Relaxed surfaces of Rb2LiPtF5 (P4/mmm)

Miller indices refer to the conventional cell with roughly a = 6.0 Å, c = 3.9 Å. A slab's termination, or an adsorbate's site, needn't be the most stable one. Unless it was free, the lattice is the bulk crystal's, which may come from another functional.

A (111) slab (40 F, 8 Li, 8 Pt and 16 Rb atoms), relaxed in r2SCAN+rVV10 with the first 30 atoms held:
72
Lattice="7.0827 0 0 2.7364 13.4822 0 0 0 27.3293" pbc="T T F"
Rb 1.65 1.378 12.236
Li 5.191 1.378 12.236
F 6.48 3.148 12.236
Rb 4.105 4.748 12.236
Pt 7.646 4.748 12.236
F 1.729 6.349 12.236
Li 3.018 8.119 12.236
Rb 6.559 8.119 12.236
F 4.307 9.889 12.236
Pt 5.473 11.489 12.236
Rb 9.014 11.489 12.236
F 6.638 13.09 12.236
F 1.729 3.899 13.593
F 6.638 10.64 13.593
F 6.48 0.439 13.737
F 4.105 2.169 13.665
F 4.307 7.18 13.737
F 1.931 8.91 13.665
F 1.729 1.19 15.093
Li 3.018 2.96 15.093
Rb 6.559 2.96 15.093
F 4.307 4.73 15.093
Rb 1.931 6.331 15.093
Pt 5.473 6.331 15.093
F 6.638 7.931 15.093
Rb 4.386 9.701 15.093
Li 7.928 9.701 15.093
F 9.217 11.472 15.093
Pt 3.3 13.072 15.093
Rb 6.841 13.072 15.093
F 1.67 4.242 8.147
F 6.359 10.552 8.062
F 3.798 12.597 8.267
Rb 6.277 13.211 9.01
Rb 3.954 10.05 9.116
Rb 6.421 2.973 9.25
F 4.203 4.965 9.26
Rb 1.831 6.62 9.344
F 6.452 8.041 9.304
Pt 2.933 3.387 9.385
Pt 7.515 9.756 9.402
F 1.753 1.838 9.502
F 8.54 11.437 9.508
Li 2.828 12.992 9.643
Li 5.25 6.555 9.813
F 4.111 2.431 10.673
F 6.26 0.61 10.774
F 6.538 5.567 10.795
F 4.061 7.361 10.846
F 8.781 8.986 10.759
F 4.276 12.327 10.908
F 4.496 12.234 16.421
F 1.975 3.718 16.483
F 6.58 5.512 16.534
F 4.338 2.093 16.571
F 6.859 10.47 16.556
F 1.925 8.648 16.657
Li 7.869 4.524 17.516
Li 5.944 11.57 17.686
F 4.283 9.241 17.827
F 7.315 13.124 17.821
Pt 5.603 1.323 17.927
Pt 3.103 7.692 17.944
F 6.667 3.038 18.026
Rb 4.205 4.459 17.986
F 1.833 6.114 18.069
Rb 6.698 8.107 18.08
Rb 2.082 1.029 18.213
Rb 2.496 11.35 18.32
F 4.974 11.964 19.062
F 4.366 6.837 19.182
F 6.76 0.527 19.267

A (112) slab (35 F, 7 Li, 7 Pt and 14 Rb atoms), relaxed in r2SCAN+rVV10:
63
Lattice="8.3394 0 0 0 9.2162 0 0 0 28.3251" pbc="T T F"
F 0.017 3.336 7.89
Rb 6.63 8.015 7.975
F 6.416 1.523 8.735
Pt 0.061 1.611 8.795
F 2.061 1.707 8.848
F 8.196 6.257 9.046
Li 3.848 1.476 9.323
Rb 1.905 4.521 9.543
Rb 6.36 4.317 9.675
F 4.189 8.913 9.652
F 0.048 9.064 9.736
F 4.196 2.593 10.633
F 2.152 7.12 10.606
Pt 4.125 7.137 10.552
F 6.092 7.132 10.554
Li 0.127 7.213 10.608
F 4.123 5.355 11.395
Rb 2.005 0.564 11.537
Rb 6.296 0.609 11.491
F 0.009 5.103 11.581
Pt 0.006 3.319 12.41
F 1.987 3.32 12.358
F 6.365 3.335 12.415
Li 4.125 3.367 12.406
F 8.33 7.955 12.405
Rb 6.241 6.071 13.234
F 4.167 1.344 13.288
F 8.33 1.524 13.256
Rb 2.083 6.055 13.27
F 4.145 4.175 14.163
F 2.19 8.783 14.163
Pt 4.169 8.783 14.163
F 6.148 8.783 14.163
Li 8.304 8.783 14.163
F 4.167 7.007 15.038
Rb 2.083 2.296 15.055
Rb 6.241 2.279 15.091
F 8.33 6.827 15.069
F 8.33 0.396 15.92
Pt 0.006 5.031 15.915
Li 4.125 4.984 15.919
F 6.365 5.016 15.911
F 1.987 5.031 15.967
F 0.009 3.247 16.745
Rb 6.296 7.742 16.834
Rb 2.005 7.787 16.788
F 4.123 2.996 16.93
Li 0.127 1.137 17.717
F 2.152 1.231 17.719
F 4.196 5.757 17.692
Pt 4.125 1.214 17.773
F 6.092 1.219 17.771
F 0.048 8.502 18.589
Rb 6.36 4.033 18.65
F 4.189 8.653 18.673
Rb 1.905 3.829 18.782
Li 3.848 6.874 19.002
F 8.196 2.094 19.279
F 2.061 6.643 19.477
Pt 0.061 6.74 19.53
F 6.416 6.828 19.59
Rb 6.63 0.336 20.351
F 0.017 5.014 20.435

A (101) slab (40 F, 8 Li, 8 Pt and 16 Rb atoms), relaxed in r2SCAN+rVV10 with the first 24 atoms held:
72
Lattice="7.0827 0 0 0 11.7938 0 0 0 28.9656" pbc="T T F"
Rb 0.805 0 12.85
Pt 4.346 0 12.85
F 0.805 2.948 12.85
Rb 0.805 5.897 12.85
Pt 4.346 5.897 12.85
F 0.805 8.845 12.85
F 3.181 1.4 13.625
F 3.181 4.497 13.625
F 3.181 7.297 13.625
F 3.181 10.394 13.625
Li 1.892 2.948 14.483
Rb 5.433 2.948 14.483
Li 1.892 8.845 14.483
Rb 5.433 8.845 14.483
F 0.602 1.4 15.34
F 0.602 4.497 15.34
F 0.602 7.297 15.34
F 0.602 10.394 15.34
Rb 2.978 0 16.116
Pt 6.52 0 16.116
F 2.978 2.948 16.116
Rb 2.978 5.897 16.116
Pt 6.52 5.897 16.116
F 2.978 8.845 16.116
Rb 1.081 8.845 8.115
F 3.287 1.442 8.622
Li 4.249 2.948 8.563
F 3.287 4.454 8.622
F 3.266 7.206 8.676
F 3.266 10.485 8.676
Pt 2.148 0.08 9.501
Pt 2.148 5.817 9.501
F 5.61 2.948 9.636
Rb 5.675 5.962 9.554
Rb 5.675 11.728 9.554
F 5.981 8.845 9.669
F 0.967 1.428 10.351
F 0.967 4.469 10.351
F 1.062 7.222 10.365
F 1.062 10.468 10.365
Li 6.884 2.948 11.103
Rb 3.342 8.845 11.088
Rb 3.143 2.948 11.291
Li 6.834 8.845 11.308
F 5.496 1.39 12.048
F 5.496 4.507 12.048
F 5.513 7.293 12.066
F 5.513 10.398 12.066
F 5.353 1.396 16.899
F 5.353 4.501 16.899
F 5.37 7.286 16.917
F 5.37 10.404 16.917
Li 4.032 2.948 17.658
Rb 0.64 8.845 17.674
Rb 0.441 2.948 17.877
Li 3.982 8.845 17.863
F 2.721 1.325 18.6
F 2.721 4.572 18.6
F 2.816 7.325 18.615
F 2.816 10.366 18.615
F 4.885 2.948 19.297
F 5.256 8.845 19.33
Rb 5.191 0.065 19.411
Rb 5.191 5.831 19.411
Pt 1.635 5.977 19.464
Pt 1.635 11.714 19.464
F 0.517 1.309 20.289
F 0.517 4.588 20.289
F 0.496 7.339 20.343
F 0.496 10.351 20.343
Li 6.617 8.845 20.403
Rb 2.702 2.948 20.85

A (211) slab (25 F, 5 Li, 5 Pt and 10 Rb atoms), relaxed in r2SCAN+rVV10 with the first 19 atoms held:
45
Lattice="7.0827 0 0 2.7364 8.8006 0 0 0 28.4022" pbc="T T F"
F 4.307 8.185 12.217
F 6.48 3.685 12.327
Li 3.018 6.511 12.792
Rb 6.559 6.511 12.792
F 3.902 0.536 13.256
F 1.729 4.837 13.367
Rb 4.105 3.323 13.886
Pt 7.646 3.323 13.886
F 9.014 7.723 13.886
F 6.48 1.809 14.406
F 4.307 6.11 14.516
Rb 1.65 0.135 14.981
Li 5.191 0.135 14.981
F 1.729 2.96 15.445
F 6.638 7.261 15.555
F 4.105 1.347 16.075
Rb 1.931 5.748 16.075
Pt 5.473 5.748 16.075
F 4.307 4.234 16.595
F 6.305 7.211 8.06
F 8.565 8.531 9.102
Rb 4.003 7.398 9.37
Pt 7.492 6.977 9.566
F 6.387 5.343 10.066
F 1.526 1.298 10.197
Rb 1.769 4.044 10.517
Li 5.223 4.248 11.014
F 8.778 6.752 11.117
F 3.953 2.432 11.186
Rb 6.223 0.722 11.667
Pt 2.733 0.921 11.699
F 4.028 5.318 11.724
F 9.11 8.506 16.753
Li 2.932 2.571 16.898
Rb 6.592 2.473 17.339
F 6.656 5.445 17.628
F 1.701 0.683 17.696
F 2.107 3.649 18.123
Pt 3.256 7.993 18.251
Rb 6.806 8.233 18.318
F 9.1 6.525 18.825
Li 7.933 4.65 18.961
Rb 4.261 4.797 19.53
F 6.637 3.757 19.728
F 4.502 7.51 19.68

A (100) slab (30 F, 6 Li, 6 Pt and 12 Rb atoms), relaxed in r2SCAN+rVV10:
54
Lattice="5.8969 0 0 0 7.8465 0 0 0 33.5906" pbc="T T F"
F 2.948 6.157 7.564
Rb 0 5.658 7.855
Li 2.948 7.625 8.378
F 1.421 0.079 9.367
F 4.476 0.079 9.367
F 1.373 3.916 9.579
F 4.524 3.916 9.579
Pt 0 0.046 10.765
Rb 2.948 5.815 10.922
Rb 2.948 2.031 10.958
Pt 0 3.909 10.972
F 1.381 0 12.174
F 4.516 0 12.174
F 1.42 3.917 12.381
F 4.477 3.917 12.381
Rb 0 1.941 13.836
F 2.948 1.922 13.848
Li 2.948 3.924 13.829
Rb 0 5.904 13.819
F 2.948 5.923 13.837
Li 2.948 7.845 13.895
F 1.399 3.925 15.394
F 4.498 3.925 15.394
F 1.4 7.843 15.395
F 4.496 7.843 15.395
Pt 0 -0.001 16.797
Rb 2.948 1.961 16.796
Pt 0 3.922 16.793
Rb 2.948 5.884 16.794
F 1.399 0.002 18.196
F 4.498 0.002 18.196
F 1.4 3.92 18.196
F 4.496 3.92 18.196
Li 2.948 3.922 19.696
F 2.948 5.845 19.743
Li 2.948 0.001 19.762
Rb 0 1.981 19.772
F 2.948 2 19.753
Rb 0 5.864 19.754
F 1.42 7.841 21.21
F 4.477 7.841 21.21
F 1.381 3.923 21.417
F 4.516 3.923 21.417
Rb 2.948 5.954 22.632
Pt 0 7.832 22.619
Rb 2.948 1.892 22.669
Pt 0 3.969 22.826
F 1.373 7.839 24.012
F 4.524 7.839 24.012
F 1.421 4.002 24.224
F 4.476 4.002 24.224
Li 2.948 3.701 25.212
Rb 0 1.734 25.736
F 2.948 2.234 26.027

A (101) slab (60 F, 12 Li, 12 Pt and 24 Rb atoms), relaxed in r2SCAN+rVV10 with the first 32 atoms held:
108
Lattice="7.0827 0 0 0 11.7938 0 0 0 35.4984" pbc="T T F"
F 0.602 1.4 15.34
F 0.602 4.497 15.34
F 0.602 7.297 15.34
F 0.602 10.394 15.34
Rb 2.978 0 16.116
Pt 6.52 0 16.116
F 2.978 2.948 16.116
Rb 2.978 5.897 16.116
Pt 6.52 5.897 16.116
F 2.978 8.845 16.116
F 5.354 1.4 16.892
F 5.354 4.497 16.892
F 5.354 7.297 16.892
F 5.354 10.394 16.892
Rb 0.523 2.948 17.749
Li 4.065 2.948 17.749
Rb 0.523 8.845 17.749
Li 4.065 8.845 17.749
F 2.776 1.4 18.607
F 2.776 4.497 18.607
F 2.776 7.297 18.607
F 2.776 10.394 18.607
Pt 1.61 0 19.382
Rb 5.151 0 19.382
F 5.151 2.948 19.382
Pt 1.61 5.897 19.382
Rb 5.151 5.897 19.382
F 5.151 8.845 19.382
F 0.444 1.4 20.158
F 0.444 4.497 20.158
F 0.444 7.297 20.158
F 0.444 10.394 20.158
Rb 1.085 8.845 8.114
F 3.294 1.446 8.623
Li 4.256 2.948 8.573
F 3.294 4.451 8.623
F 3.266 7.202 8.669
F 3.266 10.489 8.669
Pt 2.153 0.084 9.5
Pt 2.153 5.813 9.5
F 5.618 2.948 9.643
Rb 5.678 5.966 9.552
Rb 5.678 11.725 9.552
F 5.987 8.845 9.667
F 0.974 1.434 10.354
F 0.974 4.463 10.354
F 1.065 7.218 10.362
F 1.065 10.473 10.362
Li 6.9 2.948 11.091
Rb 3.34 8.845 11.076
Rb 3.15 2.948 11.309
Li 6.831 8.845 11.319
F 5.487 1.374 12.045
F 5.487 4.523 12.045
F 5.515 7.305 12.058
F 5.515 10.385 12.058
Rb 0.805 0.009 12.843
Rb 0.805 5.888 12.843
Pt 4.34 5.918 12.843
Pt 4.34 11.773 12.843
F 0.808 2.948 12.863
F 0.826 8.845 12.855
F 3.179 1.375 13.633
F 3.179 4.522 13.633
F 3.182 7.325 13.616
F 3.182 10.365 13.616
Li 1.861 2.948 14.522
Rb 5.437 2.948 14.453
Li 1.932 8.845 14.457
Rb 5.434 8.845 14.492
Rb 2.695 2.948 21.006
Li 6.198 2.948 21.041
Rb 2.692 8.845 21.046
Li 6.268 8.845 20.976
F 4.947 1.428 21.883
F 4.947 4.468 21.883
F 4.951 7.272 21.866
F 4.951 10.419 21.866
F 0.221 2.948 22.643
F 0.238 8.845 22.635
Pt 3.789 0.021 22.655
Rb 0.242 5.906 22.655
Pt 3.789 5.876 22.655
Rb 0.242 11.785 22.655
F 2.615 1.409 23.441
F 2.615 4.488 23.441
F 2.643 7.271 23.453
F 2.643 10.42 23.453
Li 1.298 2.948 24.179
Rb 4.98 8.845 24.19
Rb 4.789 2.948 24.422
Li 1.23 8.845 24.407
F 7.065 1.321 25.137
F 7.065 4.576 25.137
F 0.072 7.331 25.145
F 0.072 10.36 25.145
F 2.142 2.948 25.832
Rb 2.451 0.069 25.947
Rb 2.451 5.828 25.947
F 2.511 8.845 25.856
Pt 5.977 5.981 25.998
Pt 5.977 11.709 25.998
F 4.863 1.305 26.829
F 4.863 4.592 26.829
F 4.836 7.343 26.875
Li 3.873 8.845 26.926
F 4.836 10.348 26.875
Rb 7.045 2.948 27.384

A (111) slab (60 F, 12 Li, 12 Pt and 24 Rb atoms), relaxed in r2SCAN+rVV10 with the first 42 atoms held:
108
Lattice="7.0827 0 0 2.7364 13.4822 0 0 0 33.044" pbc="T T F"
F 1.729 3.899 13.593
F 6.638 10.64 13.593
F 6.48 0.439 13.737
F 4.105 2.169 13.665
F 4.307 7.18 13.737
F 1.931 8.91 13.665
F 1.729 1.19 15.093
Li 3.018 2.96 15.093
Rb 6.559 2.96 15.093
F 4.307 4.73 15.093
Rb 1.931 6.331 15.093
Pt 5.473 6.331 15.093
F 6.638 7.931 15.093
Rb 4.386 9.701 15.093
Li 7.928 9.701 15.093
F 9.217 11.472 15.093
Pt 3.3 13.072 15.093
Rb 6.841 13.072 15.093
F 1.931 3.752 16.522
F 6.638 5.482 16.45
F 6.841 10.493 16.522
F 4.465 12.223 16.45
F 4.307 2.021 16.594
F 2.134 8.763 16.594
Rb 1.931 1.173 17.951
Pt 5.473 1.173 17.951
F 6.638 2.773 17.951
Rb 4.386 4.543 17.951
Li 7.928 4.543 17.951
F 2.134 6.313 17.951
Pt 3.3 7.914 17.951
Rb 6.841 7.914 17.951
F 4.465 9.514 17.951
Li 5.754 11.284 17.951
Rb 9.296 11.284 17.951
F 7.044 13.054 17.951
F 6.638 0.324 19.307
F 4.465 7.065 19.307
F 6.841 5.334 19.379
F 4.668 12.076 19.379
F 2.134 3.604 19.451
F 7.044 10.345 19.451
F 6.369 10.534 8.077
F 1.706 4.23 8.158
F 3.801 12.561 8.27
Rb 6.273 13.192 9.006
Rb 3.962 10.016 9.129
Rb 6.436 2.963 9.227
F 4.22 4.943 9.304
Rb 1.873 6.619 9.344
F 6.479 8.033 9.315
Pt 2.95 3.366 9.403
Pt 7.527 9.749 9.42
F 1.765 1.818 9.491
F 8.544 11.434 9.535
Li 2.81 12.95 9.64
Li 5.274 6.547 9.845
F 6.245 0.588 10.748
F 4.121 2.398 10.694
F 6.605 5.549 10.736
F 4.088 7.393 10.847
F 8.794 8.988 10.781
F 4.241 12.294 10.919
Li 5.139 1.368 12.134
Rb 1.694 1.37 12.212
F 6.54 3.134 12.166
Pt 7.706 4.728 12.18
F 1.781 6.331 12.197
Li 3.003 8.207 12.232
F 4.29 9.865 12.236
Pt 5.451 11.469 12.236
F 6.614 13.073 12.188
Rb 4.158 4.695 12.283
Rb 6.597 8.129 12.28
Rb 8.97 11.45 12.283
Pt 3.322 2.775 20.808
Rb 6.885 2.794 20.761
F 4.482 4.38 20.808
Li 5.769 6.038 20.812
Rb 2.176 6.115 20.764
F 6.991 7.914 20.847
Rb 4.615 9.549 20.761
Rb 7.078 12.875 20.832
F 2.158 1.172 20.856
Pt 8.15 9.517 20.864
F 9.315 11.11 20.878
Li 3.633 12.877 20.91
F 4.531 1.951 22.125
F 4.685 6.852 22.197
F 6.874 0.174 22.295
F 7.061 5.256 22.263
F 2.167 8.695 22.308
F 4.652 11.847 22.35
Li 3.499 7.697 23.199
Li 5.962 1.295 23.404
F 7.311 2.81 23.509
Pt 1.245 4.496 23.624
Pt 5.822 10.878 23.641
F 7.007 12.426 23.553
F 2.293 6.211 23.729
Rb 6.899 7.626 23.7
F 4.553 9.301 23.74
Rb 2.336 11.282 23.817
Rb 4.81 4.229 23.915
Rb 2.5 1.052 24.038
F 4.972 1.683 24.774
F 7.067 10.014 24.886
F 2.404 3.71 24.967
